Relaxed structures: Fm-3m TiN(100) on I41/a ZrGeO4(001)

5 cells of TiN(100) on 2 of ZrGeO4(001), with [031] along [110]; the film is strained by +2.9% and +2.9% in the plane and −0.9% along its normal. The learned potential PET-MAD placed the film on the substrate, for up to three pairs of terminations. DFT then relaxed up to 6 Å on each side of the interface, with the rest of the substrate held and the rest of the film rigid, and the same atoms of each slab alone.

The strained slab of Fm-3m TiN(100) alone (30 N and 30 Ti atoms), relaxed in r2SCAN+rVV10:
60
Lattice="4.8685 4.8685 0 -4.8685 4.8685 0 0 0 24" pbc="T T F"
N -2.36 3.195 6.754
N 0.561 4.169 6.754
N 3.482 5.142 6.754
N -3.334 6.116 6.754
N -0.413 7.09 6.754
Ti -0.413 2.22 6.904
Ti 2.508 3.194 6.904
Ti -1.387 5.142 6.904
Ti 1.534 6.115 6.904
Ti 0.561 9.037 6.904
N -0.413 2.221 8.854
Ti -2.361 3.195 8.894
N 2.508 3.195 8.854
Ti 0.561 4.169 8.894
N -1.387 5.142 8.854
Ti 3.482 5.142 8.894
Ti -3.334 6.116 8.894
N 1.534 6.116 8.854
Ti -0.413 7.09 8.894
N 0.56 9.037 8.854
Ti -0.414 2.221 10.942
Ti 2.508 3.195 10.942
Ti -1.387 5.142 10.942
Ti 1.534 6.116 10.942
Ti 0.56 9.037 10.942
N -2.361 3.195 10.979
N 0.56 4.169 10.979
N 3.482 5.142 10.979
N -3.335 6.116 10.979
N -0.413 7.09 10.979
N -0.414 2.224 13.032
N 2.507 3.197 13.032
N -1.388 5.145 13.032
N 1.533 6.118 13.032
N 0.559 9.04 13.032
Ti -2.36 3.194 13.056
Ti 0.561 4.167 13.056
Ti 3.482 5.141 13.056
Ti -3.334 6.115 13.056
Ti -0.413 7.088 13.056
Ti -0.414 2.222 15.12
N -2.362 3.197 15.14
Ti 2.507 3.195 15.12
N 0.559 4.171 15.14
Ti -1.388 5.143 15.12
N 3.48 5.145 15.14
N -3.336 6.118 15.14
Ti 1.533 6.117 15.12
N -0.415 7.092 15.14
Ti 0.56 9.038 15.12
Ti -2.362 3.197 17.094
Ti 0.559 4.171 17.094
Ti 3.48 5.144 17.094
Ti -3.336 6.118 17.094
Ti -0.415 7.092 17.094
N -0.413 2.225 17.248
N 2.508 3.198 17.248
N -1.387 5.146 17.248
N 1.534 6.119 17.248
N 0.56 9.04 17.248
